Relaxed structures: amorphous Al70Zr30 oxide

A learned potential made each cell by melting and quenching, and DFT then relaxed it at 0 K.

A cell of the glass, with its volume free (Al26O61Zr11), relaxed in r2SCAN+rVV10:
98
Lattice="10.5239 0 0 0 10.5239 0 0 0 10.5239" pbc="T T T"
O 5.777 0.801 0.026
Zr 0.794 4.484 0.097
O 8.025 10.181 0.103
O 0.253 0.734 0.253
O 8.491 6.659 0.303
O 3.993 7.02 0.347
O 0.916 6.534 0.4
Al 1.92 0.249 0.688
O 9.359 3.799 0.76
O 2.84 4.823 0.841
O 2.811 1.719 1.042
Al 4.556 1.382 1.087
Al 2.53 6.593 1.129
Zr 6.223 9.425 1.132
O 6.952 4.95 1.159
O 10.278 8.646 1.168
O 4.943 3.01 1.412
Zr 9.333 10.486 1.592
Al 7.747 6.394 1.868
O 4.588 10.323 1.949
O 0.932 3.83 2.109
O 1.877 9.86 2.185
Al 6.007 4.01 2.302
O 6.622 7.673 2.33
Zr 2.997 3.454 2.407
O 7.436 10.327 2.589
O 2.013 7.151 2.701
Zr 9.441 3.834 2.84
Al 0.74 8.611 2.786
O 9.55 1.597 2.898
O 8.908 5.726 2.982
O 4.619 4.745 3.196
O 9.823 9.496 3.421
O 3.922 1.793 3.492
O 7.136 3.287 3.469
Zr 3.322 10.408 3.624
O 4.397 8.507 3.865
Al 6.025 7.767 4.019
Al 2.951 7.545 4.135
O 1.679 1.117 4.239
Al 0.043 1.619 4.366
O 2.584 3.825 4.463
O 1.624 8.666 4.541
Zr 8.127 10.191 4.504
O 10.497 3.395 4.576
O 6.132 6.218 4.826
O 7.203 8.602 4.981
Al 3.033 2.09 5.126
Al 6.739 2.622 5.071
O 6.579 0.873 5.339
Zr 4.466 4.875 5.263
O 3.423 6.63 5.481
O 9.513 0.912 5.575
O 3.682 0.411 5.707
O 4.889 2.786 5.688
Al 1.179 3.974 5.799
Al 0.922 8.238 6.129
O 7.812 3.378 6.177
O 9.882 8.964 6.3
Al 7.027 6.119 6.38
O 1.916 2.477 6.508
Al 5.154 1.028 6.622
O 0.949 6.506 6.574
O 2.858 4.725 6.71
O 8.751 6.35 6.665
O 5.838 4.911 6.892
Al 9.708 0.134 7.138
O 10.412 4.188 7.076
O 2.326 8.455 7.199
Al 2.695 6.523 7.258
Al 8.602 8.101 7.387
Al 8.882 3.338 7.519
O 6.838 7.542 7.455
Al 10.164 5.91 7.677
O 5.163 9.906 7.673
O 8.234 9.852 7.772
O 6.249 1.881 7.885
O 0.773 0.265 7.984
O 3.774 1.565 8.04
Zr 2.817 10.277 7.967
Al 6.081 3.669 8.146
Zr 2.828 3.335 8.202
O 4.227 6.901 8.211
Al 5.434 8.179 8.244
O 9.259 1.738 8.262
O 9.857 7.629 8.625
O 7.672 4.045 8.827
O 2.257 5.398 8.94
Zr 6.821 0.215 8.957
O 4.626 4.15 9.086
Al 0.202 1.461 9.189
O 9.883 5.167 9.298
O 1.249 2.842 9.397
Al 3.916 5.757 9.633
O 6.093 8.791 9.75
O 2.714 10.026 9.867
Al 8.32 4.872 10.282
Al 10.018 7.442 10.381

A cell of the glass, with its volume free (Al26O61Zr11), relaxed in r2SCAN+rVV10:
98
Lattice="10.3261 0 0 0 10.3261 0 0 0 10.3261" pbc="T T T"
O 0.141 1.458 0.266
O 3.171 0.573 0.373
Al 2.884 2.415 0.621
O 4.635 2.907 0.642
Zr 10.067 9.97 0.634
O 7.461 3.678 0.737
O 2.563 4.463 0.73
Zr 8.911 5.212 0.702
O 7.519 6.983 0.71
O 5.874 9.826 0.715
Al 4.212 9.387 0.892
O 8.138 0.663 0.977
O 4.489 7.498 1.428
O 1.809 7.215 1.47
Al 7.807 2.218 1.702
O 0.193 4.499 1.823
Al 1.7 5.454 1.85
Zr 5.997 6.178 1.808
O 9.361 8.409 1.94
Zr 7.481 9.161 1.859
O 1.872 2.229 2.144
Al 5.016 3.019 2.324
O 3.572 9.417 2.531
O 7.954 5.439 2.574
O 0.693 10.07 2.565
Al 0.429 3.034 2.782
Al 3.121 7.67 2.838
O 6.475 2.211 2.855
O 9.16 2.292 2.904
O 5.058 4.677 2.959
Zr 2.488 0.594 3.279
O 6.739 7.734 3.259
Al 0.186 8.368 3.319
O 4.119 1.953 3.399
O 2.595 5.715 3.376
O 0.047 6.454 3.541
O 7.667 10.244 3.532
O 4.445 7.223 4.124
O 1.857 8.334 4.054
Al 8.541 1.245 4.208
Al 4.153 5.483 4.246
Zr 8.303 6.414 4.27
Al 5.629 1.514 4.437
O 0.885 3.529 4.396
Al 5.692 8.496 4.561
O 9.258 8.346 4.674
O 5.182 10.177 4.755
Zr 1.029 5.392 4.962
O 6.99 5.165 5.082
O 2.32 0.536 5.263
O 7.303 2.103 5.275
O 9.708 0.892 5.486
O 3.68 4.758 5.768
Al 2.148 8.436 5.806
O 9.566 5.658 5.854
O 4.616 1.981 6.004
Al 7.301 3.768 6.032
O 6.68 8.191 6.012
O 2.034 6.743 6.208
O 3.79 8.805 6.304
Al 4.079 0.285 6.43
Zr 8.929 8.91 6.535
Al 1.151 0.613 6.611
O 0.71 9.184 6.635
Al 4.447 3.512 6.789
Al 8.933 1.712 6.899
O 8.731 3.466 7.009
O 6.092 3.861 7.284
Al 3.07 5.827 7.318
Al 5.344 8.3 7.275
O 8.16 0.228 7.521
O 2.656 0.485 7.687
O 0.183 1.608 7.732
O 1.36 4.833 7.733
O 4.546 6.744 7.657
O 5.352 10.112 7.699
O 8.864 7.369 7.776
Zr 9.625 5.275 7.924
O 3.861 4.227 8.293
O 6.192 8.019 8.892
O 7.8 5.451 9.079
Zr 6.759 0.03 9.169
O 6.577 1.964 9.201
Al 0.398 2.455 9.244
O 2.669 6.36 9.221
Al 2.634 10.031 9.236
Al 2.382 4.472 9.293
Al 7.804 7.38 9.285
O 2.097 2.712 9.394
Zr 6.087 3.881 9.376
O 9.805 3.899 9.489
Al 4.502 7.027 9.461
O 3.707 8.672 9.638
O 1.141 9.085 9.678
O 10.235 6.434 9.878
O 8.39 9.057 9.869
Al 1.419 7.354 10.043
O 5.312 5.614 10.276

A cell of the glass, with its volume free (Al26O61Zr11), relaxed in r2SCAN+rVV10:
98
Lattice="10.4947 0 0 0 10.4947 0 0 0 10.4947" pbc="T T T"
Al 0.323 3.219 0.056
Al 0.952 6.43 0.516
O 1.647 8.156 0.578
Al 6.885 1.958 0.656
O 7.01 3.698 0.86
Al 4.589 6.877 0.897
O 8.059 8.635 1.022
Al 9.115 10.014 1.133
O 2.962 6.048 1.179
O 3.127 10.227 1.292
O 8.186 1.026 1.387
O 4.306 3.833 1.407
Zr 3.643 1.711 1.49
O 0.348 2.623 1.659
O 5.962 6.165 1.726
O 10.277 6.325 1.837
O 5.628 1.446 1.878
Al 2.566 8.673 2.002
Zr 7.961 6.918 2.143
Al 6.17 4.469 2.262
O 4.182 8.017 2.311
Al 3.263 4.817 2.443
O 9.708 10.156 2.792
Al 8.605 1.004 3.141
O 2.752 2.202 3.122
O 1.696 4.777 3.143
O 7.776 5.074 3.055
O 1.504 8.24 3.34
Zr 0.676 2.989 3.619
O 6.206 3.261 3.642
O 6.843 8.027 3.637
Al 5.627 1.331 3.743
O 9.265 7.598 3.668
Al 5.152 8.596 3.665
O 4.37 5.084 3.793
O 9.146 2.457 3.864
Zr 0.464 6.325 3.853
O 4.645 10.291 3.92
O 7.223 0.725 4.227
O 0.874 0.936 4.265
Zr 0.336 9.5 4.534
O 10.055 4.684 4.577
Zr 8.096 3.995 4.763
Zr 2.771 1.146 5.117
O 4.602 2.038 5.059
Al 5.086 3.719 5.112
Al 3.704 6.067 5.135
O 4.472 7.638 5.068
Zr 8.23 7.778 5.389
O 1.865 2.999 5.493
O 2.006 6.026 5.636
O 2.102 9.682 5.613
O 9.048 9.81 5.623
O 7.51 5.881 5.661
O 10.415 7.496 5.704
Al 7.471 0.088 5.863
O 6.534 3.569 6.133
O 6.617 9.055 6.059
O 4.074 4.716 6.205
Al 5.184 8.256 6.548
Al 2.314 4.29 6.629
O 8.862 2.98 6.923
O 6.779 1.062 7.129
O 2.789 0.978 7.203
O 0.612 4.675 7.407
Al 7.074 5.878 7.388
Al 2.447 9.72 7.389
Zr 0.746 6.722 7.456
O 5.608 6.863 7.542
Al 7.226 2.81 7.625
O 3.923 8.738 7.639
O 8.45 7.049 7.66
O 1.057 8.728 7.865
Al 10.081 3.405 8.063
O 2.894 3.476 8.135
O 2.642 6.289 8.416
O 7.096 4.487 8.457
Al 2.319 1.814 8.691
Al 4.223 7.102 8.697
Al 6.454 0.399 8.77
O 7.258 9.378 8.898
O 0.606 2.255 8.982
O 2.293 10.253 9.285
O 7.125 1.941 9.383
O 0.08 7.117 9.485
Zr 8.538 8.026 9.515
Al 0.965 8.977 9.642
O 4.988 0.494 9.723
O 9.368 3.851 9.695
O 4.772 5.778 9.835
Zr 3.226 4.509 9.862
Al 7.823 4.606 10.065
O 9.93 9.679 10.122
Al 3.805 9.821 10.145
O 4.362 8.17 10.152
O 2.833 2.392 10.312
O 1.273 4.728 10.431
O 7.993 6.293 10.493

A cell of the glass, with its volume free (Al26O61Zr11), relaxed in r2SCAN+rVV10:
98
Lattice="10.3299 0 0 0 10.3299 0 0 0 10.3299" pbc="T T T"
Al 5.556 2.556 0.262
O 5.574 8.708 0.277
Al 1.848 10.118 0.274
O 9.967 3.607 0.476
O 6.94 5.97 0.54
O 8.382 8.468 0.548
Al 3.22 5.047 0.633
Al 4.057 7.925 0.594
O 4.987 4.283 0.746
O 8.968 0.637 0.768
O 1.573 5.899 0.759
Al 9.834 9.276 1.325
O 7.79 2.852 1.563
O 1.073 0.026 1.841
O 4.794 2.114 1.8
O 3.191 7.804 2.142
Al 9.334 3.755 2.164
Zr 6.247 5.232 2.327
O 3.235 4.913 2.425
O 0.234 7.818 2.352
O 6.462 10.025 2.506
O 2.149 2.531 2.648
Zr 8.211 1.087 2.685
Zr 1.677 6.394 2.756
O 3.581 10.295 2.782
O 8.141 4.916 2.949
O 5.78 6.99 2.939
Al 2.071 0.814 3.049
Al 5.145 0.844 3.036
Al 3.772 3.252 2.962
O 0.308 4.668 3.143
O 8.981 9.561 3.118
O 9.738 2.369 3.294
Al 3.47 8.729 3.721
O 6.674 1.741 3.758
Zr 6.744 8.525 3.822
O 5.261 4.256 3.864
Al 1.009 3.13 3.99
Al 9.842 8.187 3.972
O 8.337 7.234 4.219
O 4.314 2.009 4.284
O 3.139 6.999 4.469
O 1.929 9.22 4.632
Zr 9.054 5.387 4.715
O 0.464 6.681 4.707
O 4.955 9.313 4.653
O 1.623 1.426 4.772
Al 6.015 2.858 4.936
O 2.491 3.825 4.948
O 7.65 3.694 5.486
Zr 4.25 5.548 5.452
O 9.959 9.054 5.556
Al 0.839 0.108 5.652
O 0.019 3.79 5.667
O 7.164 9.488 5.658
Al 3.286 2.256 5.766
O 5.879 6.641 5.79
O 9.544 1.115 5.934
O 4.815 3.586 6.249
Zr 1.798 7.681 6.159
Al 5.575 10.284 6.179
O 6.371 1.587 6.347
Al 8.971 2.741 6.264
Al 8.641 9.98 6.363
O 3.877 0.72 6.531
Al 1.553 4.243 6.648
O 2.556 5.724 6.647
O 8.536 5.923 6.74
O 3.452 8.153 7.107
Al 6.885 6.494 7.217
O 2.332 2.774 7.256
O 1.364 9.844 7.29
O 0.366 7.498 7.706
Zr 6.23 3.087 7.755
O 8.418 2.707 7.941
O 5.589 9.726 7.932
O 5.936 5.22 8.024
Al 9.783 6.048 7.967
O 0.561 4.696 8.105
Zr 3.518 9.799 8.126
O 8.801 9.799 8.101
Al 0.087 9.121 8.369
O 7.357 7.464 8.62
Al 2.853 2.576 8.921
O 4.622 2.563 8.993
O 2.39 1.001 9.463
Zr 6.943 9.504 9.574
O 6.83 3.615 9.686
O 9.518 5.98 9.695
Al 5.716 5.33 9.776
O 2.345 3.904 9.912
O 6.639 1.184 9.956
Zr 8.489 2.322 10.008
Al 0.687 4.803 9.964
O 3.039 8.985 9.991
O 0.423 9.257 10.044
Al 8.162 6.936 10.147
O 4.209 6.336 10.151

A cell of the glass, with its volume free (Al26O63Zr12), relaxed in r2SCAN+rVV10:
101
Lattice="10.5871 0 0 0 10.5871 0 0 0 10.5871" pbc="T T T"
O 6.997 9.447 0.087
O 0.795 2.23 0.187
O 4.888 7.275 0.204
Zr 2.343 9.44 0.263
O 9.156 0.259 0.358
Al 4.738 1.212 0.529
O 4.278 10.069 0.458
O 3.416 2.368 0.583
O 1.948 7.604 0.749
Al 5.516 8.835 0.724
Zr 9.439 2.449 0.753
O 8.9 4.607 0.891
O 6.071 4.478 0.972
Al 4.659 5.632 1.035
Zr 1.315 5.758 1.347
Zr 8.823 8.903 1.325
O 1.699 0.239 1.596
Al 1.918 2.212 1.605
O 3.14 4.999 1.855
O 5.698 1.27 2.019
O 0.585 3.432 2.213
Al 8.722 5.746 2.205
O 7.801 7.281 2.221
O 8.32 2.192 2.396
O 5.759 9.019 2.513
O 10.319 9.027 2.523
Zr 6.453 3.204 2.592
O 10.356 6.077 2.675
O 5.081 6.331 2.718
Al 0.704 10.347 3.004
O 7.615 4.854 3.2
Al 6.322 7.449 3.152
Al 5.926 0.045 3.331
O 2.31 2.057 3.398
O 2.056 6.798 3.429
O 10.418 1.148 3.603
O 4.886 3.726 3.735
Zr 3.613 5.483 3.896
Al 0.63 2.924 3.972
O 7.506 0.063 4.085
Al 8.655 1.52 4.134
O 1.934 9.763 4.178
Al 0.432 6.067 4.356
O 4.684 0.406 4.54
O 7.129 2.741 4.557
O 1.482 4.577 4.617
Al 2.283 8.1 4.619
O 9.558 3.273 4.726
Al 8.169 4.391 4.801
O 6.679 7.486 4.853
O 9.284 5.877 4.993
Zr 2.57 1 5.072
O 3.912 7.644 5.107
O 0.939 7.345 5.526
Al 8.235 7.112 5.627
O 1.121 2.281 5.795
Zr 5.486 3.344 5.756
O 3.937 4.92 5.809
O 6.787 4.973 5.821
O 9.104 8.633 5.839
O 9 1.072 5.905
O 3.651 2.44 6.029
Al 5.38 7.757 6.069
Al 5.036 0.259 6.28
O 5.974 9.383 6.548
Zr 2.308 3.951 6.61
Zr 7.939 10.186 6.632
Al 0.011 8.224 6.743
O 6.056 1.567 6.782
O 3.426 10.497 6.784
Zr 9.749 2.701 6.95
O 0.915 9.624 7.022
O 0.345 4.371 7.332
O 7.892 6.751 7.262
O 8.011 3.559 7.539
O 5.32 6.73 7.509
Al 6.902 5.268 7.639
O 2.405 5.786 7.856
Al 2.337 9.802 7.916
O 5.586 3.884 8.064
O 10.352 7.08 8.094
O 7.708 0.819 8.365
O 10.474 1.737 8.422
Al 6.774 2.36 8.45
O 8.51 9.075 8.381
O 2.645 2.945 8.513
Al 0.734 5.665 8.466
Al 8.661 7.286 8.832
Zr 3.904 6.679 8.863
O 2.985 8.49 8.901
Al 1.41 1.859 9.211
O 2.033 0.218 9.327
O 7.481 5.807 9.334
Al 4.15 3.294 9.438
O 5.336 1.912 9.61
Al 8.132 10.304 9.601
O 4.056 4.989 10.005
O 7.796 2.835 10.06
O 0.806 5.26 10.139
Al 7.485 4.521 10.464
O 9.269 7.692 10.512

A cell of the glass, with its volume free (Al26O61Zr11), relaxed in r2SCAN+rVV10:
98
Lattice="10.4109 0 0 0 10.4109 0 0 0 10.4109" pbc="T T T"
Zr 8.007 4.29 0.104
O 1.82 2.703 0.367
Zr 2.452 7.833 0.501
Zr 6.185 1.197 0.56
Zr 0.793 4.738 0.55
O 6.7 9.271 1.107
Al 3.266 2.002 1.227
O 6.492 3.27 1.241
Al 0.32 10.088 1.166
O 9.416 3.439 1.292
O 9.423 8.866 1.334
Al 5.108 4.329 1.413
O 7.501 5.823 1.485
O 0.998 6.694 1.503
O 1.928 9.565 1.529
O 4.514 0.686 1.636
O 7.716 0.92 1.942
Zr 5.859 7.346 1.862
O 3.729 3.521 2.017
O 3.98 8.08 2.007
Al 9.002 2.088 2.263
Al 8.025 9.415 2.329
O 10.322 0.876 2.378
O 1.15 4.439 2.554
O 5.189 5.57 2.702
O 2.573 1.503 2.978
Zr 3.464 9.978 3.03
Al 8.237 6.145 3.123
O 7.436 7.774 3.076
Al 1.077 6.242 3.199
Zr 2.536 3.493 3.741
O 9.835 6.363 3.852
O 1.867 7.858 3.878
O 5.43 10.013 3.915
O 8.565 9.983 3.965
Al 9.957 0.653 4.097
O 9.018 2.193 4.07
O 7.427 4.894 4.111
O 2.27 5.494 4.411
Al 5.601 5.137 4.47
O 4.354 3.805 4.754
Zr 6.899 0.35 4.881
Al 3.11 6.933 4.854
O 4.898 6.861 4.971
O 2.919 9.896 4.98
O 6.636 2.4 5.101
Al 8.204 3.479 5.083
O 0.59 0.042 5.271
O 9.815 4.342 5.356
Al 1.368 8.791 5.421
O 1.611 2.713 5.471
Al 10.147 6.08 5.741
O 7.124 8.791 5.8
O 10.326 7.877 5.991
Al 5.249 3.024 6.128
O 6.11 4.713 6.204
Al 5.658 7.92 6.203
Zr 2.297 0.975 6.264
O 2.515 7.639 6.316
O 4.301 1.388 6.547
O 8.734 6.21 6.825
O 8.522 3.066 6.931
O 6.949 0.658 7.011
Zr 0.264 3.519 7.007
O 1.014 5.411 7.056
Zr 8.608 8.334 7.109
O 4.718 9.137 7.066
Al 7.243 5.496 7.256
O 1.966 9.716 7.535
Al 5.322 0.3 7.618
O 6.379 7.056 7.564
O 9.544 9.911 7.66
O 1.079 1.719 7.834
Al 3.257 8.351 7.766
Al 7.406 2.141 7.932
O 5.731 2.826 7.9
O 3.134 3.858 7.957
O 3.918 6.552 8.036
Al 2.492 5.479 8.107
Al 0.562 9.822 8.624
O 6.974 5.069 8.911
Al 4.43 3.399 9.011
Al 5.403 6.162 8.989
O 10.341 3.63 9.152
O 8.227 8.175 9.277
O 5.929 10.301 9.259
Al 0.774 2.12 9.531
O 3.342 8.699 9.469
O 7.66 2.207 9.653
O 0.61 8.363 9.691
O 2.07 5.838 9.802
Al 6.661 8.785 9.815
O 0.293 0.516 10.024
O 4.37 2.102 10.14
O 4.772 4.827 10.109
O 5.706 7.361 10.221
O 9.525 5.844 10.345
Al 9.559 7.62 10.384
